Relaxed structures from a DFT study of Ti(OMe)4 adsorbed on hydroxylated monoclinic HfO2(-111), with 2.3 terminal OH and 2.3 bridging OH per nm²

They can include metastable forms and reference structures, such as a clean host or a free molecule. Learned potentials proposed many of the starting structures, and made any amorphous part.

A slab (C4H24Hf36O82Ti), relaxed in r2SCAN+rVV10 with the first 45 atoms held:
147
Lattice="11.8704 0 0 -4.9449 11.0328 0 0 0 35" pbc="T T F"
H 5.751 0.775 5.004
H 0.148 4.439 5
H 6.411 8.122 5.001
O 6.536 0.742 5.556
O 0.933 4.409 5.553
O 7.196 8.091 5.554
H 7.313 2.317 5.789
H 1.708 5.995 5.787
H -3.897 9.674 5.787
O 7.827 3.063 6.194
O 2.221 6.74 6.193
O -3.384 10.418 6.194
O 10.59 0.437 6.717
O 4.985 4.115 6.717
O -0.62 7.793 6.717
O 4.18 0.523 6.891
O -1.425 4.201 6.891
O 4.84 7.878 6.891
O 1.743 1.992 7.309
Hf 9.5 2.307 7.263
O 8.008 5.67 7.308
Hf 3.895 5.984 7.263
O 2.403 9.348 7.307
Hf -1.71 9.662 7.263
Hf 6.26 0.164 7.485
O 8.253 0.694 7.528
Hf 3.756 2.563 7.468
Hf 0.655 3.841 7.484
O 2.648 4.372 7.528
Hf -1.849 6.241 7.467
Hf 6.92 7.519 7.484
O -2.957 8.05 7.527
Hf 4.416 9.918 7.467
Hf 0.508 0.409 7.787
Hf 6.774 4.087 7.787
Hf 1.168 7.764 7.787
O 5.817 2.115 8.188
O 0.213 5.793 8.187
O 6.478 9.47 8.187
O -0.555 2.245 8.378
O 5.71 5.923 8.378
O 0.104 9.6 8.378
O 8.502 3.201 8.729
O 2.897 6.879 8.728
O -2.708 10.556 8.728
O 3.692 2.76 9.426
O -1.903 6.45 9.439
O 4.361 10.11 9.431
O 6.604 0.142 9.784
O 1.007 3.826 9.786
O 7.287 7.518 9.818
O 0.207 0.284 9.94
O 6.472 3.987 9.944
O 0.859 7.658 9.945
Hf 5.495 1.98 10.28
Hf -0.116 5.66 10.307
Hf 6.149 9.326 10.287
Hf -0.269 2.272 10.535
O 4.221 0.411 10.614
O -1.377 4.08 10.606
Hf 5.998 5.97 10.605
O 4.883 7.771 10.608
Hf 0.383 9.63 10.58
O 9.627 1.67 10.661
Hf 8.511 3.491 10.743
O 4.023 5.367 10.691
O -1.599 9.028 10.698
Hf -2.684 10.851 10.743
Hf 2.911 7.18 10.756
Hf 8.355 0.122 10.964
Hf 2.753 3.807 10.964
Hf -2.821 7.435 11.018
O 1.769 1.782 11.336
O 2.42 9.16 11.346
O 8.062 5.466 11.352
O 7.225 1.954 11.484
O 1.637 5.644 11.5
O -3.983 9.31 11.566
O 4.543 2.999 11.813
O 5.214 10.337 11.842
O -1.064 6.626 11.876
O -0.29 2.512 12.568
O 6.033 6.252 12.619
O 0.335 9.872 12.617
O 8.805 3.473 12.89
O -2.386 10.891 12.946
O 8.034 0.026 13.04
O 2.375 3.653 13.032
O 3.216 7.234 12.954
O -3.145 7.334 13.15
Hf 1.482 1.702 13.479
Hf 7.722 5.334 13.485
Hf 2.105 9.039 13.483
Hf -3.675 9.312 13.687
O 5.611 1.397 13.753
Hf 7.597 1.926 13.796
Hf 4.494 3.245 13.758
O 0.011 5.032 13.799
Hf 2.02 5.608 13.783
Hf 5.133 10.601 13.792
Hf -1.091 6.78 13.912
O 6.271 8.779 13.907
O 0.243 0.111 13.986
Hf -1.268 3.429 14.036
O 6.523 3.749 14.013
O 0.895 7.435 13.966
Hf -0.588 10.934 14.125
O 4.075 5.176 14.23
Hf 4.94 7.188 14.229
O 9.661 1.565 14.459
O 3.262 1.752 14.534
O -1.617 8.934 14.472
O 3.894 9.143 14.533
O 9.516 5.208 14.558
O 0.436 2.694 15.111
O 6.775 6.327 15.09
O 1.159 10.058 15.069
H 0.973 3.428 15.493
H 1.677 10.783 15.498
O 1.816 5.058 15.731
O 7.322 1.361 15.756
H 6.589 5.89 15.925
O -3.684 9.115 15.908
H 8.156 1.313 16.232
H 2.637 5.211 16.215
O 4.362 7.031 16.168
O -1.125 7.161 16.153
O -1.157 10.686 16.247
Ti -1.86 8.914 16.385
H 3.928 7.827 16.486
H 6.647 10.326 16.536
H 6.327 8.56 16.607
C 7.07 9.343 16.765
H -0.064 5.548 16.852
H 5.17 0.929 17.099
H 3.476 1.492 17.107
C -0.944 6.135 17.127
C 4.127 0.625 17.233
H -1.834 5.501 17.154
H 7.4 9.335 17.805
H -0.782 6.582 18.11
H 3.992 0.198 18.228
O -1.997 8.851 18.172
C -2.036 8.73 19.561
H -2.407 7.74 19.846
H -1.035 8.863 19.982
H -2.698 9.488 19.989

A slab (C4H24Hf36O82Ti), relaxed in r2SCAN+rVV10 with the first 45 atoms held:
147
Lattice="11.8704 0 0 -4.9449 11.0328 0 0 0 35" pbc="T T F"
H 5.751 0.775 5.004
H 0.148 4.439 5
H 6.411 8.122 5.001
O 6.536 0.742 5.556
O 0.933 4.409 5.553
O 7.196 8.091 5.554
H 7.313 2.317 5.789
H 1.708 5.995 5.787
H -3.897 9.674 5.787
O 7.827 3.063 6.194
O 2.221 6.74 6.193
O -3.384 10.418 6.194
O 10.59 0.437 6.717
O 4.985 4.115 6.717
O -0.62 7.793 6.717
O 4.18 0.523 6.891
O -1.425 4.201 6.891
O 4.84 7.878 6.891
O 1.743 1.992 7.309
Hf 9.5 2.307 7.263
O 8.008 5.67 7.308
Hf 3.895 5.984 7.263
O 2.403 9.348 7.307
Hf -1.71 9.662 7.263
Hf 6.26 0.164 7.485
O 8.253 0.694 7.528
Hf 3.756 2.563 7.468
Hf 0.655 3.841 7.484
O 2.648 4.372 7.528
Hf -1.849 6.241 7.467
Hf 6.92 7.519 7.484
O -2.957 8.05 7.527
Hf 4.416 9.918 7.467
Hf 0.508 0.409 7.787
Hf 6.774 4.087 7.787
Hf 1.168 7.764 7.787
O 5.817 2.115 8.188
O 0.213 5.793 8.187
O 6.478 9.47 8.187
O -0.555 2.245 8.378
O 5.71 5.923 8.378
O 0.104 9.6 8.378
O 8.502 3.201 8.729
O 2.897 6.879 8.728
O -2.708 10.556 8.728
O 3.692 2.76 9.426
O -1.903 6.451 9.439
O 4.361 10.11 9.431
O 6.604 0.142 9.784
O 1.007 3.826 9.786
O 7.287 7.518 9.818
O 0.207 0.284 9.94
O 6.472 3.987 9.944
O 0.86 7.658 9.945
Hf 5.495 1.98 10.28
Hf -0.116 5.66 10.307
Hf 6.149 9.326 10.287
Hf -0.269 2.272 10.535
O 4.221 0.411 10.614
O -1.377 4.08 10.606
Hf 5.998 5.97 10.605
O 4.883 7.771 10.608
Hf 0.383 9.63 10.58
O 9.627 1.67 10.661
Hf 8.511 3.491 10.743
O 4.023 5.367 10.691
O -1.599 9.028 10.698
Hf -2.684 10.851 10.743
Hf 2.911 7.18 10.756
Hf 8.355 0.122 10.964
Hf 2.753 3.807 10.964
Hf -2.821 7.435 11.018
O 1.769 1.782 11.336
O 2.42 9.16 11.346
O 8.062 5.466 11.352
O 7.225 1.954 11.484
O 1.637 5.644 11.5
O -3.983 9.31 11.567
O 4.543 2.999 11.812
O 5.215 10.337 11.842
O -1.064 6.626 11.876
O -0.29 2.512 12.568
O 6.033 6.252 12.619
O 0.335 9.872 12.617
O 8.806 3.473 12.89
O -2.386 10.891 12.946
O 8.034 0.026 13.04
O 2.375 3.654 13.032
O 3.216 7.234 12.954
O -3.145 7.334 13.15
Hf 1.482 1.702 13.479
Hf 7.722 5.334 13.485
Hf 2.105 9.038 13.483
Hf -3.674 9.312 13.687
O 5.611 1.398 13.752
Hf 7.597 1.926 13.796
Hf 4.494 3.246 13.758
O 0.011 5.032 13.799
Hf 2.02 5.608 13.783
Hf 5.133 10.601 13.792
Hf -1.091 6.78 13.912
O 6.271 8.779 13.908
O 0.244 0.111 13.986
Hf -1.267 3.429 14.036
O 6.523 3.749 14.013
O 0.895 7.435 13.967
Hf -0.588 10.934 14.125
O 4.075 5.176 14.23
Hf 4.941 7.188 14.23
O 9.661 1.565 14.459
O 3.263 1.752 14.533
O -1.617 8.934 14.472
O 3.894 9.143 14.533
O 9.516 5.208 14.557
O 0.436 2.694 15.111
O 6.775 6.327 15.09
O 1.16 10.058 15.069
H 0.973 3.428 15.494
H 1.678 10.783 15.498
O 1.816 5.059 15.731
O 7.322 1.362 15.756
H 6.589 5.89 15.925
O -3.683 9.116 15.91
H 8.156 1.314 16.232
H 2.638 5.212 16.215
O 4.364 7.031 16.169
O -1.128 7.16 16.153
O -1.156 10.686 16.246
Ti -1.858 8.914 16.384
H 3.928 7.827 16.487
H 6.648 10.329 16.537
H 6.327 8.562 16.608
C 7.071 9.345 16.766
H -0.058 5.557 16.863
H 5.169 0.942 17.083
H 3.468 1.486 17.118
H -1.831 5.484 17.132
C -0.95 6.131 17.126
C 4.131 0.626 17.23
H 7.401 9.338 17.806
H -0.815 6.574 18.114
H 4.017 0.193 18.225
O -1.99 8.856 18.173
C -2.021 8.74 19.562
H -2.584 7.848 19.856
H -1.005 8.659 19.96
H -2.5 9.618 20.006

A slab (C4H24Hf36O82Ti), relaxed in r2SCAN+rVV10 with the first 45 atoms held:
147
Lattice="11.8704 0 0 -4.9449 11.0328 0 0 0 35" pbc="T T F"
H 5.751 0.775 5.004
H 0.148 4.439 5
H 6.411 8.122 5.001
O 6.536 0.742 5.556
O 0.933 4.409 5.553
O 7.196 8.091 5.554
H 7.313 2.317 5.789
H 1.708 5.995 5.787
H -3.897 9.674 5.787
O 7.827 3.063 6.194
O 2.221 6.74 6.193
O -3.384 10.418 6.194
O 10.59 0.437 6.717
O 4.985 4.115 6.717
O -0.62 7.793 6.717
O 4.18 0.523 6.891
O -1.425 4.201 6.891
O 4.84 7.878 6.891
O 1.743 1.992 7.309
Hf 9.5 2.307 7.263
O 8.008 5.67 7.308
Hf 3.895 5.984 7.263
O 2.403 9.348 7.307
Hf -1.71 9.662 7.263
Hf 6.26 0.164 7.485
O 8.253 0.694 7.528
Hf 3.756 2.563 7.468
Hf 0.655 3.841 7.484
O 2.648 4.372 7.528
Hf -1.849 6.241 7.467
Hf 6.92 7.519 7.484
O -2.957 8.05 7.527
Hf 4.416 9.918 7.467
Hf 0.508 0.409 7.787
Hf 6.774 4.087 7.787
Hf 1.168 7.764 7.787
O 5.817 2.115 8.188
O 0.213 5.793 8.187
O 6.478 9.47 8.187
O -0.555 2.245 8.378
O 5.71 5.923 8.378
O 0.104 9.6 8.378
O 8.502 3.201 8.729
O 2.897 6.879 8.728
O -2.708 10.556 8.728
O 3.702 2.767 9.428
O -1.906 6.461 9.438
O 4.368 10.132 9.43
O 6.609 0.142 9.793
O 1.01 3.833 9.781
O 7.292 7.513 9.806
O 0.206 0.293 9.945
O 6.474 3.984 9.938
O 0.861 7.662 9.949
Hf 5.497 1.976 10.288
Hf -0.124 5.666 10.31
Hf 6.155 9.329 10.286
Hf -0.266 2.283 10.532
Hf 6.003 5.968 10.541
O 4.224 0.413 10.61
O -1.392 4.084 10.568
O 4.882 7.768 10.566
Hf 0.383 9.635 10.606
O 9.637 1.666 10.703
O 4.031 5.368 10.685
Hf 2.904 7.183 10.749
O -1.594 9.033 10.707
Hf -2.683 10.856 10.747
Hf 8.513 3.488 10.752
Hf 8.355 0.112 10.977
Hf 2.759 3.814 10.958
Hf -2.819 7.447 11.025
O 1.783 1.8 11.33
O 8.034 5.465 11.367
O 2.424 9.162 11.352
O 7.227 1.945 11.498
O 1.631 5.639 11.502
O -3.975 9.316 11.54
O 4.554 3.004 11.829
O -1.073 6.618 11.882
O 5.173 10.269 11.853
O -0.243 2.639 12.544
O 6.021 6.318 12.573
O 0.341 9.872 12.645
O 8.817 3.488 12.899
O 3.24 7.203 12.902
O 2.437 3.701 13.041
O -2.342 10.911 12.951
O 8.043 0.007 13.079
O -3.164 7.356 13.147
Hf 1.494 1.726 13.458
Hf 7.746 5.359 13.499
Hf 2.114 9.036 13.49
O 0.194 0.17 13.722
Hf -3.63 9.374 13.7
O 5.601 1.427 13.808
Hf 7.598 1.933 13.805
Hf 4.505 3.262 13.778
Hf 2.006 5.619 13.789
Hf 5.134 10.583 13.799
O 6.517 3.788 13.947
O 0.016 5.057 13.855
Hf -1.097 6.822 13.941
O 0.926 7.436 13.942
Hf -1.257 3.444 14.035
O 6.318 8.803 13.964
Hf 5.022 7.166 14.058
Hf -0.594 10.928 14.213
O 9.684 1.562 14.427
O 4.091 5.278 14.399
O 3.261 1.779 14.531
O -1.631 8.884 14.504
O 9.498 5.241 14.558
O 3.931 9.009 14.555
O 0.435 2.663 15.099
O 6.685 6.333 15.11
O 1.206 10.06 15.069
H 0.971 3.405 15.484
H 1.694 10.764 15.55
O 1.82 4.948 15.72
H 7.246 6.839 15.748
O 7.351 1.43 15.766
O -3.618 9.817 15.76
O -0.943 7.125 16.113
H 2.663 4.888 16.178
O -1.165 10.657 16.239
H 11.747 0.149 16.261
H 8.167 1.407 16.271
Ti -2.003 8.759 16.459
H 6.369 9.455 16.548
C 7.171 10.2 16.585
H 2.568 1.174 16.898
H -1.746 5.411 16.948
H 0.037 5.489 16.873
O 8.381 7.614 16.864
C -0.872 6.066 17.059
C 3.495 0.659 17.167
H 4.309 1.391 17.173
H 8.641 6.878 17.43
H -4.371 10.287 17.625
H -0.854 6.47 18.073
H 3.397 0.234 18.169
H 0.626 8.24 18.225
O -1.345 8.845 18.152
H 0.377 9.991 18.174
C -0.021 9.053 18.576
H 0.009 9.085 19.669

A slab (H12Hf36O78), relaxed in r2SCAN+rVV10 with the first 45 atoms held:
126
Lattice="11.8704 0 0 -4.9449 11.0328 0 0 0 28" pbc="T T F"
H 5.751 0.775 5.004
H 0.148 4.439 5
H 6.411 8.122 5.001
O 6.536 0.742 5.556
O 0.933 4.409 5.553
O 7.196 8.091 5.554
H 7.313 2.317 5.789
H 1.708 5.995 5.787
H -3.897 9.674 5.787
O 7.827 3.063 6.194
O 2.221 6.74 6.193
O -3.384 10.418 6.194
O 10.59 0.437 6.717
O 4.985 4.115 6.717
O -0.62 7.793 6.717
O 4.18 0.523 6.891
O -1.425 4.201 6.891
O 4.84 7.878 6.891
O 1.743 1.992 7.309
Hf 9.5 2.307 7.263
O 8.008 5.67 7.308
Hf 3.895 5.984 7.263
O 2.403 9.348 7.307
Hf -1.71 9.662 7.263
Hf 6.26 0.164 7.485
O 8.253 0.694 7.528
Hf 3.756 2.563 7.468
Hf 0.655 3.841 7.484
O 2.648 4.372 7.528
Hf -1.849 6.241 7.467
Hf 6.92 7.519 7.484
O -2.957 8.05 7.527
Hf 4.416 9.918 7.467
Hf 0.508 0.409 7.787
Hf 6.774 4.087 7.787
Hf 1.168 7.764 7.787
O 5.817 2.115 8.188
O 0.213 5.793 8.187
O 6.478 9.47 8.187
O -0.555 2.245 8.378
O 5.71 5.923 8.378
O 0.104 9.6 8.378
O 8.502 3.201 8.729
O 2.897 6.879 8.728
O -2.708 10.556 8.728
O 3.695 2.77 9.43
O -1.899 6.434 9.433
O 4.36 10.114 9.44
O 6.615 0.14 9.793
O 1.008 3.833 9.785
O 7.273 7.523 9.805
O 0.203 0.288 9.94
O 6.466 3.982 9.947
O 0.861 7.655 9.939
Hf 5.498 1.986 10.288
Hf -0.1 5.649 10.297
Hf 6.135 9.332 10.287
Hf -0.27 2.277 10.545
O 4.227 0.41 10.591
O -1.375 4.086 10.619
Hf 5.993 5.967 10.614
O 4.878 7.772 10.613
Hf 0.384 9.626 10.555
O 9.63 1.665 10.678
O 4.026 5.367 10.706
O -1.607 9.034 10.676
Hf -2.683 10.877 10.727
Hf 8.511 3.49 10.75
Hf 2.911 7.177 10.768
Hf 8.357 0.117 10.99
Hf 2.754 3.803 10.985
Hf -2.838 7.44 10.968
O 1.76 1.802 11.328
O 8.052 5.463 11.335
O 2.409 9.153 11.366
O 7.235 1.954 11.49
O 1.64 5.641 11.504
O -3.984 9.313 11.547
O 4.532 2.984 11.828
O -1.05 6.675 11.849
O 5.228 10.317 11.882
O -0.297 2.51 12.578
O 6.042 6.283 12.627
O 0.318 9.842 12.598
O 8.802 3.51 12.917
O -2.389 10.909 12.865
O 3.195 7.244 12.981
O 8.017 0.005 13.056
O 2.375 3.633 13.063
O -3.171 7.328 13.067
Hf 1.478 1.704 13.498
Hf 7.715 5.342 13.494
Hf 2.116 9.045 13.518
Hf -3.625 9.309 13.604
O 5.59 1.348 13.722
O -0.008 5.07 13.727
Hf 7.579 1.914 13.806
Hf 4.482 3.194 13.787
Hf 2.014 5.61 13.818
Hf -1.116 6.867 13.815
Hf 5.166 10.61 13.839
O 0.287 0.1 14.015
Hf -1.257 3.477 14.034
O 6.507 3.732 13.995
O 0.866 7.462 14.022
O 6.344 8.789 14.093
Hf -0.623 10.827 14.061
O 4.08 5.151 14.199
Hf 4.944 7.184 14.27
O 9.661 1.568 14.432
O -1.76 8.967 14.494
O 3.909 9.147 14.539
O 3.254 1.644 14.578
O -2.333 5.324 14.564
O 0.425 2.726 15.096
O 6.759 6.295 15.104
O 1.04 10.06 15.116
H 0.953 3.45 15.518
H 1.557 10.81 15.516
O 7.286 1.317 15.731
O 1.757 5.036 15.726
H 6.64 5.892 15.969
O 4.186 6.939 16.114
H 8.071 1.274 16.283
H 2.52 5.229 16.285
H 3.938 7.748 16.57

The free adsorbate (C4H12O4Ti), relaxed in r2SCAN+rVV10:
21
C4H12O4Ti
Ti 0.017 0 -0.009
C -2.654 0.148 -1.453
O -1.647 -0.342 -0.612
H -3.489 0.532 -0.857
H -2.279 0.955 -2.091
H -3.028 -0.656 -2.092
C 1.207 2.715 -0.65
O 0.666 1.443 -0.874
H 2.269 2.724 -0.915
H 1.105 3.009 0.4
H 0.691 3.453 -1.271
C 0.425 -0.141 3.003
O 0.004 0.348 1.76
H 1.147 -0.956 2.883
H -0.433 -0.514 3.572
H 0.897 0.661 3.577
C 1.016 -2.722 -0.897
O 1.045 -1.451 -0.311
H -0.005 -3.01 -1.169
H 1.411 -3.463 -0.196
H 1.636 -2.736 -1.798
